Relaxed surfaces of SrRu2P2 (I4/mmm)

Miller indices refer to the conventional cell with roughly a = 4.0 Å, c = 11.3 Å. A slab's termination, or an adsorbate's site, needn't be the most stable one. Unless it was free, the lattice is the bulk crystal's, which may come from another functional.

A (001) slab (8 P, 8 Ru and 4 Sr atoms), relaxed in RPBE:
20
Lattice="5.7658 0 0 0 5.7658 0 0 0 26.8996" pbc="T T F"
Sr 0 0 8.089
P 2.883 0 9.358
P 0 2.883 9.358
Ru 1.451 1.451 10.559
Ru 4.314 1.451 10.559
Ru 1.451 4.314 10.559
Ru 4.314 4.314 10.559
P 0 0 11.689
P 2.883 2.883 11.7
Sr 2.883 0 13.45
Sr 0 2.883 13.45
P 0 0 15.2
P 2.883 2.883 15.21
Ru 1.431 1.431 16.341
Ru 4.334 1.431 16.341
Ru 1.431 4.334 16.341
Ru 4.334 4.334 16.341
P 2.883 0 17.542
P 0 2.883 17.542
Sr 2.883 2.883 18.811

A (001) slab with H added as an adsorbate (1 H, 16 P, 16 Ru and 8 Sr atoms), relaxed in RPBE with the first 22 atoms held:
41
Lattice="5.7658 5.7658 0 -5.7658 5.7658 0 0 0 26.8996" pbc="T T F"
Sr 0 0 6.839
Sr 0 5.766 6.839
P 0 2.883 8.108
P -2.883 5.766 8.108
P 2.883 5.766 8.108
P 0 8.649 8.108
Ru -1.451 1.451 9.309
Ru 1.451 1.451 9.309
Ru -4.314 4.314 9.309
Ru -1.451 4.314 9.309
Ru 1.451 4.314 9.309
Ru 4.314 4.314 9.309
Ru -1.451 7.217 9.309
Ru 1.451 7.217 9.309
P 0 0 10.439
P 0 5.766 10.439
P -2.883 2.883 10.45
P 2.883 2.883 10.45
Sr 0 2.883 12.2
Sr -2.883 5.766 12.2
Sr 2.883 5.766 12.2
Sr 0 8.649 12.2
P 0 0.007 13.973
P 0 5.758 13.973
P -2.881 8.649 13.969
P 2.881 8.649 13.969
Ru -4.33 4.337 15.095
Ru -1.445 4.335 15.119
Ru 1.445 4.335 15.119
Ru 4.33 4.337 15.095
Ru -4.321 7.196 15.119
Ru -1.436 7.195 15.095
Ru 1.436 7.195 15.095
Ru 4.321 7.196 15.119
P 0 2.883 16.204
P -2.883 5.766 16.338
P 2.883 5.766 16.338
P 0 8.649 16.292
Sr -2.813 8.649 17.589
Sr 2.813 8.649 17.589
H 0 2.883 17.728

A (001) slab with H added as an adsorbate (1 H, 16 P, 16 Ru and 8 Sr atoms), relaxed in RPBE with the first 22 atoms held:
41
Lattice="5.7658 5.7658 0 -5.7658 5.7658 0 0 0 26.8996" pbc="T T F"
Sr 0 0 6.839
Sr 0 5.766 6.839
P 0 2.883 8.108
P -2.883 5.766 8.108
P 2.883 5.766 8.108
P 0 8.649 8.108
Ru -1.451 1.451 9.309
Ru 1.451 1.451 9.309
Ru -4.314 4.314 9.309
Ru -1.451 4.314 9.309
Ru 1.451 4.314 9.309
Ru 4.314 4.314 9.309
Ru -1.451 7.217 9.309
Ru 1.451 7.217 9.309
P 0 0 10.439
P 0 5.766 10.439
P -2.883 2.883 10.45
P 2.883 2.883 10.45
Sr 0 2.883 12.2
Sr -2.883 5.766 12.2
Sr 2.883 5.766 12.2
Sr 0 8.649 12.2
P 0.001 0.003 13.919
P -2.878 2.883 13.924
P 2.882 2.883 13.948
P 0.001 5.763 13.919
Ru -1.433 1.435 15.059
Ru 1.432 1.432 15.071
Ru -4.33 4.332 15.053
Ru -1.433 4.331 15.059
Ru 1.432 4.334 15.072
Ru 4.336 4.335 15.067
Ru -1.43 7.197 15.066
Ru 1.436 7.2 15.053
P -0.002 2.883 16.238
P -2.882 5.762 16.231
P 2.884 5.77 16.232
P 0.005 8.649 16.225
Sr 2.872 8.648 17.604
Sr -2.857 8.645 17.872
H -2.64 8.633 20.077

A (001) slab with CH3 added as an adsorbate (1 C, 3 H, 16 P, 16 Ru and 8 Sr atoms), relaxed in RPBE with the first 22 atoms held:
44
Lattice="5.7658 5.7658 0 -5.7658 5.7658 0 0 0 26.8996" pbc="T T F"
Sr 0 0 6.839
Sr 0 5.766 6.839
P 0 2.883 8.108
P -2.883 5.766 8.108
P 2.883 5.766 8.108
P 0 8.649 8.108
Ru -1.451 1.451 9.309
Ru 1.451 1.451 9.309
Ru -4.314 4.314 9.309
Ru -1.451 4.314 9.309
Ru 1.451 4.314 9.309
Ru 4.314 4.314 9.309
Ru -1.451 7.217 9.309
Ru 1.451 7.217 9.309
P 0 0 10.439
P 0 5.766 10.439
P -2.883 2.883 10.45
P 2.883 2.883 10.45
Sr 0 2.883 12.2
Sr -2.883 5.766 12.2
Sr 2.883 5.766 12.2
Sr 0 8.649 12.2
P 0 0.001 13.919
P -2.882 2.883 13.923
P 2.882 2.883 13.95
P 0 5.765 13.919
Ru -1.435 1.435 15.056
Ru 1.431 1.432 15.071
Ru -4.331 4.331 15.054
Ru -1.435 4.331 15.056
Ru 1.431 4.334 15.071
Ru 4.334 4.334 15.069
Ru -1.432 7.197 15.069
Ru 1.434 7.2 15.054
P -0.005 2.883 16.234
P -2.883 5.761 16.232
P 2.883 5.77 16.232
P 0.004 8.649 16.23
Sr 2.879 8.649 17.586
Sr -2.872 8.648 17.879
C -2.802 8.64 20.469
H 1.963 2.861 20.945
H 3.478 3.759 20.896
H -2.268 7.764 20.889

A (001) slab with CH3 added as an adsorbate (1 C, 3 H, 16 P, 16 Ru and 8 Sr atoms), relaxed in RPBE with the first 22 atoms held:
44
Lattice="5.7658 5.7658 0 -5.7658 5.7658 0 0 0 26.8996" pbc="T T F"
Sr 0 0 6.839
Sr 0 5.766 6.839
P 0 2.883 8.108
P -2.883 5.766 8.108
P 2.883 5.766 8.108
P 0 8.649 8.108
Ru -1.451 1.451 9.309
Ru 1.451 1.451 9.309
Ru -4.314 4.314 9.309
Ru -1.451 4.314 9.309
Ru 1.451 4.314 9.309
Ru 4.314 4.314 9.309
Ru -1.451 7.217 9.309
Ru 1.451 7.217 9.309
P 0 0 10.439
P 0 5.766 10.439
P -2.883 2.883 10.45
P 2.883 2.883 10.45
Sr 0 2.883 12.2
Sr -2.883 5.766 12.2
Sr 2.883 5.766 12.2
Sr 0 8.649 12.2
P 0.003 0.051 13.922
P -2.834 2.883 13.927
P 2.841 2.883 13.943
P 0.003 5.715 13.922
Ru -4.317 4.344 15.009
Ru 4.325 4.345 15.019
Ru -1.441 7.187 15.019
Ru 1.449 7.188 15.009
Ru -1.429 1.442 15.109
Ru 1.431 1.442 15.118
Ru -1.429 4.323 15.109
Ru 1.431 4.324 15.118
P 0.008 8.649 16.086
P -2.88 5.765 16.248
P 2.886 5.766 16.248
P -0.002 2.883 16.319
Sr 2.631 8.649 17.669
Sr -2.521 8.649 17.855
H 0.135 7.743 19.222
H 0.135 9.554 19.222
C -0.412 8.649 19.566
H -0.381 8.649 20.67
